Relaxed structures: amorphous SiO2/HfO2 with an oxide layer of 50% Ag and 50% W

Each slab has the added oxide between SiO2 below and HfO2 above. Learned potentials melted, quenched and relaxed it. DFT then relaxed only its middle, for up to 12 steps.

A slab (Ag4Hf24O110Si24W4), relaxed in r2SCAN:
166
Lattice="10.5 0 0 0 10.5 0 0 0 29" pbc="T T F"
O 6.755 5.609 5.031
O 3.919 6.022 5.021
O 9.316 6.219 5.038
O 10.026 8.776 5.037
O 8.464 3.611 5.205
O 1.366 6.71 5.203
O 8.96 0.891 5.42
Si 8.218 5.173 5.604
Si 10.4 7.28 5.605
O 2.693 2.35 5.718
Si 5.292 5.45 5.704
O 5.055 3.831 5.772
O 0.951 0.298 5.885
Si 9.948 10.167 5.887
Si 8.991 2.382 6.124
Si 2.692 6.386 6.055
O 4.995 1.237 6.412
Si 4.161 2.634 6.389
O 0.071 2.704 6.396
Si 1.38 1.749 6.483
O 3.12 7.67 6.949
O 5.299 9.043 7.023
O 2.547 5.173 7.148
O 5.401 6.365 7.071
O 8.339 5.241 7.223
O 10.437 7.407 7.236
O 9.418 9.768 7.386
Si 5.199 0.071 7.538
O 8.08 2.36 7.478
Si 4.609 7.704 7.606
O 3.86 3.095 7.912
O 1.715 1.569 8.046
O 6.625 0.3 8.246
Si 9.597 8.398 8.236
O 3.906 0.121 8.517
Si 3.162 4.442 8.476
O 8.208 7.57 8.505
Si 8.342 5.941 8.664
Si 7.539 1.533 8.805
Si 2.686 0.935 9.141
O 4.904 7.596 9.194
O 4.355 5.111 9.304
O 6.923 5.652 9.439
O 8.773 0.867 9.626
O 1.995 4.302 9.583
O 9.527 5.452 9.638
O 10.43 8.547 9.598
Si 5.448 6.168 9.81
O 6.718 2.398 9.965
O 1.773 -0.001 10.063
O 3.293 2.033 10.132
Si 8.918 0.507 11.207
Si 2.042 4.578 11.187
Si 10.224 8.492 11.212
Si 9.78 5.484 11.255
O 5.279 6.268 11.425
O 2.598 6.071 11.514
O 8.899 9.398 11.485
Si 1.276 0.228 11.58
Si 6.537 2.214 11.623
O 0.505 4.506 11.643
O 10.386 1.068 11.657
Si 3.488 2.09 11.717
O 10.147 6.99 11.701
O 7.67 1.117 11.998
O 5.021 1.716 11.99
O 4.122 8.617 12.029
O 0.936 9.212 12.037
O 2.977 3.584 12.077
O 8.511 5.068 12.08
O 2.462 0.993 12.394
W 3.913 6.952 12.524
O 6.728 3.465 12.603
Si 7.875 4.338 13.384
Ag 3.934 9.849 13.699
O 2.282 7.49 13.775
O 9.067 3.318 13.975
O 4.66 6.429 14.022
O 6.389 0.802 14.482
O 7.368 5.31 14.501
O 9.586 0.565 14.84
O 10.034 7.775 14.753
Ag 8.22 9.275 14.946
W 1.218 7.663 15.217
Ag 5.603 7.848 15.244
O 3.712 0.636 15.307
W 9.537 2.219 15.406
W 5.377 0.713 15.901
Ag 8.02 6.569 16.009
O 0.609 2.569 16.176
O 1.458 6.206 16.221
O 1.644 9.073 16.237
O 6.373 9.514 16.3
O 5.573 2.377 16.544
O 8.283 2.424 16.601
O 4.92 0.217 17.888
O 7.852 7.65 17.945
O 2.431 4.15 18.044
O 10.269 0.71 18.077
O 2.327 0.825 18.055
O 10.408 4.28 18.109
O 7.764 4.484 18.088
O 0.251 7.731 18.139
O 5.231 7.652 18.137
Hf 6.669 2.761 18.222
O 5.285 4.434 18.19
Hf 1.112 9.688 18.241
O 7.388 0.753 18.317
Hf 1.209 2.511 18.326
Hf 1.183 5.802 18.265
Hf 6.526 9.413 18.399
Hf 6.555 6.042 18.595
O 2.726 9.281 19.424
Hf 3.836 0.732 19.506
Hf 3.855 4.195 19.544
O 2.785 6.169 19.451
Hf 8.985 0.765 19.636
Hf 9.254 7.748 19.599
Hf 9.126 4.3 19.657
Hf 3.991 7.755 19.704
O 5.258 2.404 19.832
O 2.742 2.474 19.836
O 8.02 2.605 19.831
O 8.037 9.384 19.824
O 0.033 2.5 20.035
O 8.014 6.09 20.004
O 0.046 9.519 20.046
O 0.071 5.977 20.056
O 5.269 9.492 20.098
O 5.262 6.019 20.168
O 4.139 0.743 21.735
O 9.39 0.748 21.732
O 4.143 4.243 21.735
O 9.393 4.249 21.734
O 4.145 7.748 21.738
O 9.396 7.741 21.735
O 1.414 0.742 21.928
O 6.664 0.744 21.932
O 1.418 4.243 21.93
O 6.668 4.244 21.929
O 1.423 7.742 21.929
O 6.67 7.742 21.931
Hf 0.3 2.493 22.216
Hf 5.55 2.494 22.219
Hf 0.302 5.994 22.219
Hf 5.554 5.993 22.219
Hf 0.303 9.491 22.215
Hf 5.551 9.492 22.22
Hf 2.885 0.742 23.317
Hf 8.135 0.743 23.317
Hf 2.886 4.241 23.319
Hf 8.137 4.244 23.318
Hf 2.889 7.742 23.32
Hf 8.139 7.742 23.319
O 1.736 2.491 23.745
O 4.177 2.493 23.687
O 6.987 2.495 23.746
O 9.427 2.496 23.685
O 1.739 5.993 23.749
O 4.18 5.99 23.688
O 6.99 5.993 23.748
O 9.431 5.993 23.691
O 1.738 9.491 23.744
O 4.18 9.494 23.693
O 6.989 9.492 23.745
O 9.429 9.495 23.683

A slab (Ag4Hf24O110Si24W4), relaxed in r2SCAN:
166
Lattice="10.5 0 0 0 10.5 0 0 0 30" pbc="T T F"
O 10.09 9.16 5.389
O 9.346 1.275 5.473
O 10.116 6.56 5.458
O 9.196 4.045 5.605
O 2.081 8.043 5.698
Si 0.441 7.893 5.97
O 7.469 5.895 6.139
Si 9.087 5.543 6.25
Si 9.2 10.285 6.165
O 4.703 9.292 6.289
O 7.614 9.796 6.261
Si 9.341 2.633 6.394
O 4.55 5.86 6.446
O 5.853 1.203 6.455
Si 3.198 8.731 6.771
Si 6.062 10.117 6.8
O 5.995 3.833 6.916
Si 6.083 5.442 6.912
O 0.166 2.857 7.296
Si 6.465 2.39 7.398
O 8.076 2.392 7.374
O 2.293 9.936 7.365
Si 3.392 6.002 7.647
O 0.282 7.858 7.612
O 10.027 10.475 7.57
O 1.754 5.787 7.713
O 9.614 5.577 7.827
O 3.493 7.612 7.923
Si 1.002 10.329 8.264
O 6.267 6.156 8.355
Si 0.398 6.431 8.422
O 6.15 9.936 8.417
O 3.85 4.76 8.616
O 1.461 1.271 8.846
Si 0.568 2.601 8.838
O 6.029 2.026 8.916
Si 5.242 5.399 9.463
O 0.736 9.395 9.531
O 9.701 2.207 9.635
O 1.265 3.82 9.608
Si 6.661 9.649 9.909
O 0.308 6.646 10.032
O 6.136 4.263 10.131
O 8.03 10.49 10.107
O 7.223 8.134 10.197
Si 6.277 2.675 10.406
O 4.777 6.517 10.545
Si 8.95 1.204 10.636
O 5.381 10.023 10.877
Si 1.004 9.875 11.035
O 2.571 10.353 11.037
O 7.687 2.212 11.134
Si 1.496 4.076 11.199
O 2.154 5.594 11.348
O 7.927 5.641 11.327
O 10.252 0.414 11.42
O 5.01 2.394 11.35
Si 1.094 6.868 11.483
Si 7.585 7.273 11.515
O 2.425 2.874 11.748
O 10.45 4.13 11.829
O 1.166 8.436 11.802
Si 3.989 9.977 11.763
Si 4.818 7.042 12.099
O 3.927 8.409 12.282
Si 3.812 2.296 12.424
O 8.938 7.486 12.363
O 6.324 7.465 12.499
W 9.352 5.505 12.571
O 3.947 0.708 12.864
O 0.453 6.354 12.919
O 4.491 5.78 13.018
O 4.01 3.249 13.702
O 8.704 5.019 14.075
Si 4.232 4.767 14.257
O 1.255 3.04 14.776
O 2.929 5.503 14.925
O 5.432 4.528 15.293
O 0.568 0.516 15.526
O 7.99 10.497 15.551
Ag 1.712 9.374 16.048
O 0.448 5.881 16.114
W 1.001 2.1 16.193
Ag 6.172 6.201 16.213
Ag 5.029 2.582 16.325
Ag 8.797 4.959 16.456
W 2.131 6.061 16.52
O 6.752 8.132 16.702
W 8.149 9.278 16.738
O 2.877 7.741 16.768
O 2.721 2.185 16.943
O 10.049 2.997 16.896
O 9.784 8.54 16.857
O 2.915 4.828 17.494
O 0.72 1.287 18.403
O 4.998 1.704 18.54
O 1.322 6.671 18.499
O 7.843 9.819 18.451
O 8.196 4.325 18.66
O 4.846 6.907 18.657
O 4.77 9.413 18.74
O 8.206 1.76 18.765
Hf 3.227 3.027 18.761
O 4.976 4.177 18.76
O 8.317 7.2 18.794
O 1.39 9.233 18.759
Hf 10.241 7.98 18.947
Hf 9.962 2.82 19.01
O 1.278 3.802 19.006
Hf 3.131 8.12 19.004
Hf 6.442 8.101 19.078
Hf 6.583 2.908 19.177
Hf 1.209 0.293 20.088
O 2.952 1.437 20.078
Hf 4.73 0.331 20.171
Hf 1.339 5.385 20.229
Hf 4.798 5.55 20.241
Hf 8.325 5.615 20.238
Hf 8.253 0.378 20.283
O 10.17 6.639 20.434
O 3.021 6.683 20.423
O 9.9 9.385 20.449
O 6.534 6.687 20.52
O 10.005 1.439 20.591
O 6.48 1.455 20.603
O 3.148 4.169 20.644
O 6.598 4.188 20.735
O 9.927 4.173 20.672
O 3.076 9.44 20.667
O 6.582 9.407 20.656
O 1.282 0.063 22.34
O 4.793 0.058 22.345
O 8.293 0.063 22.342
O 1.277 5.311 22.338
O 4.792 5.308 22.339
O 8.281 5.313 22.34
O 1.282 2.787 22.531
O 4.785 2.782 22.529
O 8.283 2.786 22.533
O 1.287 8.038 22.527
O 4.79 8.035 22.532
O 8.288 8.036 22.538
Hf 3.034 3.901 22.819
Hf 6.534 3.905 22.823
Hf 10.031 3.906 22.822
Hf 3.038 9.154 22.824
Hf 6.541 9.153 22.827
Hf 10.038 9.158 22.824
Hf 1.283 1.321 23.923
Hf 4.786 1.32 23.924
Hf 8.285 1.32 23.924
Hf 1.284 6.571 23.918
Hf 4.787 6.567 23.921
Hf 8.287 6.568 23.925
O 3.035 0.029 24.291
O 6.542 0.03 24.295
O 10.038 0.029 24.298
O 3.034 2.47 24.349
O 3.034 5.278 24.283
O 6.536 5.278 24.297
O 10.032 5.279 24.293
O 3.035 7.718 24.349
O 6.531 2.471 24.353
O 10.033 2.472 24.351
O 6.535 7.72 24.354
O 10.041 7.721 24.351

A slab (Ag4Hf24O110Si24W4), relaxed in r2SCAN:
166
Lattice="10.5 0 0 0 10.5 0 0 0 29" pbc="T T F"
O 8.869 8.301 5.01
O 10.175 5.834 5.131
O 0.759 0.532 5.267
O 0.396 3.266 5.312
O 6.502 7.397 5.257
O 6.655 10.052 5.26
O 6.299 2.237 5.396
O 8.28 4 5.411
O 0.887 8.255 5.571
Si 10.03 7.358 5.697
Si 7.415 8.677 5.654
Si 9.808 4.388 5.805
O 5.803 4.938 5.809
Si 6.811 3.659 6.003
Si 0.844 1.93 6.117
Si 6.358 0.833 6.241
Si 0.954 9.727 6.253
Si 6.037 6.415 6.452
O 2.39 1.992 6.68
O 2.43 9.941 6.921
O 4.859 0.7 6.957
O 7.738 0.859 7.139
O 4.779 7.23 7.094
O 10.222 1.77 7.317
O 9.678 7.114 7.261
O 7.6 8.695 7.296
O 10.159 9.803 7.275
Si 3.263 0.778 7.391
O 9.866 4.404 7.42
O 6.827 3.411 7.599
O 7.197 6.24 7.611
Si 9.21 0.554 7.786
Si 8.287 7.394 8.029
O 2.878 5.903 8.161
O 4.265 3.652 8.418
Si 3.914 7.117 8.437
O 1.548 3.665 8.526
Si 5.825 3.41 8.858
Si 0.065 4.316 8.899
Si 2.897 4.426 8.858
O 3.56 8.602 8.905
O 3.088 0.72 8.994
O 8.879 0.26 9.345
O 5.764 1.97 9.568
O 8.562 7.56 9.568
O 0.179 5.668 9.682
O 4.85 6.602 9.706
O 9.868 3.186 9.921
O 6.406 4.515 9.917
Si 3.266 9.864 9.901
Ag 1.025 7.539 10.069
O 2.91 4.606 10.476
Si 5.858 5.826 10.677
O 2.014 9.37 10.756
O 4.563 10.349 10.813
Si 8.462 0.198 10.903
Si 5.526 1.177 10.951
Si 8.331 7.618 11.15
O 6.989 0.653 11.329
O 6.918 6.829 11.36
Si 10.107 2.71 11.452
O 8.503 9.186 11.505
O 9.489 1.192 11.658
Si 3.328 5.132 11.893
O 4.976 5.18 11.941
O 1.159 2.562 11.983
O 4.977 2.133 12.148
O 9.431 6.899 12.077
Ag 1.315 0.286 12.199
O 2.735 6.597 12.271
O 9.615 3.69 12.659
O 3.005 4.163 13.151
Ag 3.857 0.435 13.358
Hf 0.881 3.826 13.62
Si 10.031 7.035 13.562
O 0.715 8.256 13.617
O 3.567 8.688 13.637
Hf 5.079 3.562 13.671
O 0.607 5.833 13.807
W 2.398 7.459 13.891
O 6.867 2.738 14.293
O 1.604 0.568 14.547
O 5.568 5.245 14.581
O 8.888 7.353 14.629
O 4.194 2.635 15.161
O 2.919 6.349 15.217
O 0.732 3.239 15.448
O 8.715 4.277 15.627
O 4.251 0.05 15.787
O 5.417 8.027 15.781
W 7.484 3.031 15.981
O 2.232 8.581 15.96
W 1.357 10.17 16.022
O 10.18 9.643 16.108
Si 4.586 1.592 16.316
Hf 5.763 6.078 16.312
O 6.224 1.295 16.442
O 7.612 9.497 16.421
Hf 9.011 7.936 16.545
W 5.829 9.623 16.547
O 0.208 6.859 16.576
O 6.343 4.059 16.891
O 8.762 2.137 16.974
Hf 10.2 3.725 17.099
Hf 2.042 6.714 17.167
O 7.474 6.719 17.273
O 1.58 0.653 17.507
O 4.285 6.014 17.684
O 4.015 1.783 17.767
O 1.38 4.907 17.84
O 5.433 9.397 18.186
O 8.894 4.664 18.298
O 1.739 7.956 18.725
O 9.331 7.972 18.732
O 0.171 2.809 18.937
Hf 8.347 6.221 19.226
Ag 8.126 1.86 19.311
O 5.337 3.556 19.438
Hf 1.4 1.226 19.451
Hf 4.749 5.323 19.549
Hf 4.688 1.697 19.681
O 2.613 2.933 19.82
Hf 1.31 4.369 19.774
Hf 0.38 8.266 19.999
O 0.015 10.322 19.982
O 6.34 0.779 20.142
O 6.548 5.965 20.097
O 3.062 0.421 20.174
O 2.87 5.631 20.19
O 10.222 5.983 20.2
O 1.234 1.899 21.804
O 4.737 1.894 21.803
O 8.242 1.897 21.807
O 1.238 7.149 21.816
O 4.74 7.144 21.812
O 8.245 7.146 21.811
O 1.241 4.622 22.011
O 4.737 4.618 22.001
O 8.242 4.62 22.006
O 1.242 9.869 22.003
O 4.742 9.867 21.997
O 8.246 9.869 22.001
Hf 2.992 0.484 22.283
Hf 6.494 0.485 22.287
Hf 9.993 0.488 22.289
Hf 2.99 5.736 22.299
Hf 6.49 5.735 22.292
Hf 9.992 5.738 22.3
Hf 1.239 3.146 23.393
Hf 4.738 3.146 23.389
Hf 8.24 3.149 23.393
Hf 1.242 8.402 23.398
Hf 4.743 8.4 23.393
Hf 8.244 8.401 23.394
O 2.987 1.853 23.754
O 6.489 1.853 23.759
O 9.99 1.856 23.764
O 2.991 4.295 23.826
O 6.486 4.295 23.816
O 9.989 4.297 23.826
O 2.992 7.107 23.77
O 6.495 7.105 23.764
O 9.991 7.108 23.773
O 2.995 9.55 23.817
O 6.493 9.547 23.815
O 9.993 9.552 23.821

A slab (Ag4Hf24O110Si24W4), relaxed in r2SCAN:
166
Lattice="10.5 0 0 0 10.5 0 0 0 29" pbc="T T F"
O 4.819 0.511 5.039
O 2.461 5.691 5.203
O 5.513 8.206 5.191
O 7.657 6.452 5.344
O 1.726 8.403 5.306
O 7.354 10.024 5.307
O 10.147 10.12 5.279
O 2.208 0.648 5.367
O 3.628 3.132 5.393
O 5.112 5.533 5.38
O 10.402 6.494 5.573
Si 5.764 9.775 5.634
Si 3.611 1.467 5.716
Si 3.704 4.766 5.806
Si 6.106 6.777 5.783
Si 1.471 6.856 5.84
Si 1.202 9.896 5.786
Si 8.765 9.824 6.124
Si 8.962 6.721 6.315
O 8.879 8.307 6.72
O 5.441 9.821 7.241
O 8.666 0.412 7.313
O 3.866 1.414 7.316
O 3.632 4.993 7.426
O 1.766 6.825 7.449
O 6.324 6.992 7.388
O 1.096 9.805 7.39
O 8.414 3.063 7.461
O 8.94 5.704 7.594
Si 5.03 0.634 8.133
Si 7.987 1.631 8.11
O 6.371 1.542 8.183
Si 3.048 6.274 8.271
Si 8.961 4.293 8.391
O 4.09 7.516 8.469
O 0.783 1.329 8.704
O 0.04 3.918 8.752
Si 5.592 7.027 8.83
Si 1.02 10.242 8.942
Si 0.918 2.751 9.445
O 5.429 5.544 9.54
O 4.413 0.782 9.589
O 2.523 2.967 9.592
O 8.527 1.649 9.661
O 2.485 5.819 9.71
O 8.212 4.577 9.806
O 2.375 9.867 9.769
O 6.139 8.053 9.936
O 10.32 9.611 9.858
Si 3.713 2.102 10.27
O 4.962 3.074 10.474
O 0.257 2.521 10.903
Si 5.173 4.623 10.86
Si 9.231 1.97 11.093
Si 2.909 6.225 11.214
O 3.964 7.422 11.194
Si 3.151 10.125 11.209
O 8.129 8.857 11.348
Si 9.547 9.536 11.297
Si 5.346 8.246 11.368
O 3.083 1.265 11.53
Si 8.046 4.629 11.451
O 4.703 9.724 11.51
O 6.449 4.695 11.812
O 3.836 4.98 11.756
O 9.448 0.576 11.9
O 8.492 3.128 11.926
O 1.642 6.761 12.015
O 8.659 5.897 12.201
O 2.193 9.435 12.293
O 10.301 8.563 12.436
O 6.132 7.673 12.643
Si 1.354 8.153 12.829
Ag 1.291 1.619 13.038
O 1.204 4.045 13.106
Hf 8.077 7.66 13.066
Ag 4.496 3.5 14.062
O 8.261 9.56 14.082
O 1.635 7.918 14.344
O 7.953 1.965 14.55
W 1.36 4.38 14.806
Ag 4.886 6.324 14.834
O 0.133 0.862 14.936
W 8.823 0.541 14.971
O 2.598 2.756 15.013
O 7.8 7.126 14.992
O 0.062 5.678 15.054
O 2.798 10.425 15.056
O 2.706 5.506 15.192
Ag 8.421 4.9 15.557
O 5.751 3.98 15.825
O 4.843 8.287 15.922
O 0.361 3.324 16.103
Hf 1.06 7.225 16.137
Hf 1.645 1.515 16.207
O 10.21 8.603 16.202
W 3.666 9.588 16.371
O 8.403 0.124 16.628
Hf 8.317 8.307 16.573
O 4.859 0.456 16.662
O 2.521 8.171 17.068
O 2.302 0.101 17.536
W 6.108 3.982 17.548
O 6.336 5.865 17.647
O 8.1 4.178 17.747
O 1.071 5.797 17.726
O 6.795 9.071 17.716
O 6.695 2.2 17.85
O 2.009 2.69 17.848
O 8.805 7.015 17.925
Hf 0.298 3.828 18.243
Hf 5.941 0.322 18.422
O 4.544 3.674 18.404
Hf 5.522 7.544 18.369
O 9.828 2.138 18.545
O 4.385 9.226 18.541
O 3.993 6.405 18.859
Hf 8.168 2.644 19.437
Hf 8.073 5.855 19.366
Hf 2.215 6.245 19.358
Hf 2.65 9.851 19.439
O 4.288 0.959 19.474
Hf 3.112 2.552 19.507
O 9.568 4.537 19.722
O 1.762 4.275 19.846
O 7.102 0.944 19.935
O 6.814 4.278 19.863
O 6.707 7.458 19.895
O 1.651 8.087 19.879
O 1.725 1.011 19.965
O 2.853 2.642 21.56
O 8.106 2.642 21.578
O 2.849 6.14 21.559
O 8.101 6.146 21.577
O 2.855 9.655 21.561
O 8.11 9.652 21.578
O 0.324 2.642 21.764
O 5.58 2.644 21.77
O 0.321 6.141 21.761
O 5.575 6.146 21.764
O 0.327 9.644 21.766
O 5.581 9.647 21.769
Hf 1.441 0.894 22.046
Hf 1.437 4.392 22.044
Hf 1.436 7.893 22.042
Hf 6.695 0.895 22.063
Hf 6.691 4.395 22.06
Hf 6.69 7.895 22.061
Hf 4.099 6.143 23.148
Hf 4.103 9.647 23.149
Hf 4.1 2.643 23.151
Hf 9.358 2.64 23.161
Hf 9.355 6.14 23.16
Hf 9.36 9.642 23.161
O 2.81 0.899 23.522
O 8.064 0.894 23.54
O 2.806 4.395 23.517
O 8.06 4.393 23.534
O 2.807 7.896 23.512
O 8.06 7.895 23.534
O 0.007 0.891 23.581
O 5.25 0.894 23.583
O 0.003 4.391 23.578
O 5.246 4.397 23.578
O 0.003 7.888 23.576
O 5.245 7.894 23.579

A slab (Ag4Hf24O110Si24W4), relaxed in r2SCAN:
166
Lattice="10.5 0 0 0 10.5 0 0 0 30" pbc="T T F"
O 3.032 5.545 5.42
O 3.666 2.724 5.497
O 1.016 7.548 5.455
O 10.329 9.98 5.646
O 8.821 7.913 5.721
O 6.169 8.656 5.845
O 4.324 0.111 5.882
O 1.853 0.997 6.028
O 9.912 2.078 6.142
O 6.963 6.157 6.085
Si 2.386 6.914 6.102
O 3.54 8.05 6.083
Si 10.304 8.427 6.124
Si 3.625 4.202 6.187
Si 3.38 1.358 6.349
Si 7.364 7.682 6.389
Si 4.714 9.126 6.426
Si 0.332 0.782 6.464
O 7.902 3.769 6.574
O 5.187 4.408 6.554
O 10.488 4.592 6.865
Si 6.7 4.818 6.931
Si 9.413 3.357 7.009
O 2.556 3.998 7.41
O 1.871 6.428 7.586
Si 1.29 4.928 7.822
O 10.494 8.426 7.754
O 3.558 1.579 7.956
O 7.48 7.823 7.988
O 4.841 9.188 8.028
O 0.295 0.471 8.067
O 6.757 5.049 8.543
O 9.469 2.91 8.57
Si 10.331 9.633 8.843
O 4.723 3.605 9.17
O 8.755 9.829 9.187
Si 3.857 2.192 9.379
O 1.083 4.674 9.408
Si 7.643 8.655 9.355
Si 4.874 9.804 9.537
Si 6.125 4.239 9.761
O 4.707 0.894 9.937
O 6.415 9.523 9.93
O 2.389 2.415 10.019
Si 9.066 3.621 10.052
O 7.41 3.22 10.226
O 0.532 9.088 10.197
O 3.876 8.923 10.417
O 7.959 7.588 10.471
Si 1.399 3.57 10.592
O 8.948 5.178 10.551
O 5.668 5.373 10.77
O 10.353 3.055 10.932
Ag 7.405 1.004 11.098
Si 8.553 6.489 11.467
Si 0.58 8.432 11.714
O 2.263 4.179 11.821
O 9.976 7.199 11.94
O 2.121 7.96 12.029
Si 3.653 8.546 11.989
Si 5.593 5.96 12.285
O 4.004 2.204 12.375
O 4.759 7.37 12.356
O 7.272 6.168 12.513
O 0.244 9.66 12.691
O 6.139 0.656 12.841
O 3.82 9.938 12.835
Si 3.428 3.661 12.884
O 4.658 4.771 12.97
Si 4.602 0.869 13.19
Ag 7.84 0.261 13.945
O 1.469 0.98 14.233
Si 0.533 10.147 14.23
O 2.663 3.477 14.295
O 4.428 1.369 14.739
O 1.339 8.892 14.948
O 9.605 10.394 14.898
O 5.3 6.187 15.25
Ag 3.213 5.412 15.581
W 2.197 2.1 15.674
O 1.21 6.19 15.858
O 0.701 2.511 16.43
O 2.832 0.6 16.473
W 1.425 7.81 16.48
O 5.72 10.119 16.465
W 4.898 1.082 16.641
O 3.43 2.999 16.83
Ag 9.176 0.544 16.882
W 5.884 6.261 16.916
O 6.273 2.202 16.986
O 3.122 8.222 16.993
O 6.867 7.72 17.153
O 10.382 8.426 17.153
O 6.836 4.83 17.295
O 4.689 6.362 18.297
O 4.398 1.086 18.446
O 8.769 1.812 18.642
O 1.52 7.016 18.6
Hf 7.075 3.142 18.761
O 1.548 1.725 18.883
O 1.618 4.239 18.863
O 8.796 4.286 18.877
O 8.642 9.617 18.909
O 8.705 7.085 18.989
O 5.15 9.115 19.035
O 1.639 9.477 19.015
Hf 3.244 2.908 19.073
O 5.11 3.792 19.064
Hf 3.289 8.23 19.099
Hf 10.437 2.98 19.207
Hf 7.07 8.324 19.18
Hf 10.371 8.256 19.262
O 6.707 1.518 20.076
Hf 5.047 0.27 20.341
Hf 1.635 5.63 20.336
O 6.662 6.732 20.349
Hf 1.618 0.409 20.419
Hf 8.57 0.505 20.369
Hf 5.082 5.398 20.352
Hf 8.646 5.625 20.38
O 3.407 6.748 20.46
O 3.417 1.555 20.642
O 10.31 1.585 20.675
O 6.952 4.249 20.746
O 10.47 6.776 20.679
O 3.307 4.246 20.815
O 10.401 4.259 20.837
O 3.359 9.509 20.829
O 6.917 9.581 20.856
O 10.326 9.564 20.854
O 1.613 0.164 22.496
O 5.121 0.166 22.491
O 8.624 0.161 22.5
O 1.61 5.412 22.497
O 5.119 5.411 22.493
O 8.615 5.411 22.496
O 1.614 2.887 22.685
O 5.117 2.89 22.686
O 8.614 2.883 22.686
O 1.618 8.14 22.688
O 5.122 8.142 22.676
O 8.624 8.136 22.688
Hf 3.365 4.008 22.978
Hf 6.868 4.008 22.98
Hf 10.363 4.006 22.978
Hf 3.371 9.259 22.974
Hf 6.875 9.259 22.975
Hf 10.371 9.259 22.986
Hf 1.616 1.423 24.077
Hf 5.118 1.424 24.075
Hf 8.617 1.422 24.081
Hf 1.615 6.673 24.077
Hf 5.118 6.676 24.07
Hf 8.617 6.671 24.078
O 3.373 0.135 24.442
O 6.869 0.136 24.444
O 3.366 5.387 24.442
O 6.868 5.386 24.449
O 10.365 5.382 24.449
O 10.371 0.134 24.457
O 3.365 2.576 24.505
O 6.866 2.577 24.51
O 10.365 2.575 24.506
O 3.371 7.826 24.499
O 6.866 7.827 24.5
O 10.368 7.824 24.513
